Relaxed surfaces of Pt2Ga3 (P-3m1)

Miller indices refer to the conventional cell with roughly a = 4.2 Å, c = 5.2 Å. A slab's termination, or an adsorbate's site, needn't be the most stable one. Unless it was free, the lattice is the bulk crystal's, which may come from another functional.

A (01-11) slab with O added as an adsorbate (Ga18OPt12), relaxed in RPBE with the first 16 atoms held:
31
Lattice="2.1669 6.5314 0 -8.6678 0 0 0 0 22.2714" pbc="T T F"
Ga -6.501 3.781 6.179
Ga -2.167 3.781 6.179
Pt -4.334 5.18 6.485
Pt 0 5.18 6.485
Ga -4.334 0.142 6.579
Ga 0 0.142 6.579
Pt -6.501 1.475 7.298
Pt -2.167 1.475 7.298
Ga -4.334 2.937 7.753
Ga 0 2.937 7.753
Ga -4.334 5.76 8.993
Ga 0 5.76 8.993
Pt -4.334 0.713 9.426
Pt 0 0.713 9.426
Ga -6.501 2.157 9.886
Ga -2.167 2.157 9.886
Pt -4.304 3.566 10.383
Pt -0.014 3.589 10.372
Ga -2.155 5.048 10.727
Ga -6.457 5.11 10.81
Ga -4.419 1.411 11.945
Ga -0.067 1.386 12.021
Pt -6.626 2.979 12.492
Pt -2.143 2.901 12.69
Ga -4.389 4.121 13.217
Pt -2.362 5.731 13.161
Pt -6.312 5.732 13.268
Ga -0.048 4.147 13.542
Ga -6.536 0.713 13.603
Ga -2.45 0.699 13.797
O 0.305 5.688 14.669

A (01-11) slab with O added as an adsorbate (Ga18OPt12), relaxed in RPBE with the first 16 atoms held:
31
Lattice="2.1669 6.5314 0 -8.6678 0 0 0 0 22.2714" pbc="T T F"
Ga -6.501 3.781 6.179
Ga -2.167 3.781 6.179
Pt -4.334 5.18 6.485
Pt 0 5.18 6.485
Ga -4.334 0.142 6.579
Ga 0 0.142 6.579
Pt -6.501 1.475 7.298
Pt -2.167 1.475 7.298
Ga -4.334 2.937 7.753
Ga 0 2.937 7.753
Ga -4.334 5.76 8.993
Ga 0 5.76 8.993
Pt -4.334 0.713 9.426
Pt 0 0.713 9.426
Ga -6.501 2.157 9.886
Ga -2.167 2.157 9.886
Pt -4.331 3.555 10.377
Pt -0.042 3.604 10.381
Ga -6.508 5.073 10.739
Ga -2.219 5.082 10.799
Ga 0.134 1.413 11.936
Ga -4.199 1.383 12.025
Pt -6.507 3.023 12.514
Pt -2.006 2.874 12.664
Ga -4.242 4.094 13.219
Pt -2.327 5.707 13.239
Pt -6.229 5.763 13.186
Ga 0.098 4.159 13.54
Ga -6.406 0.74 13.582
Ga -1.775 0.706 13.843
O -0.29 5.696 14.65
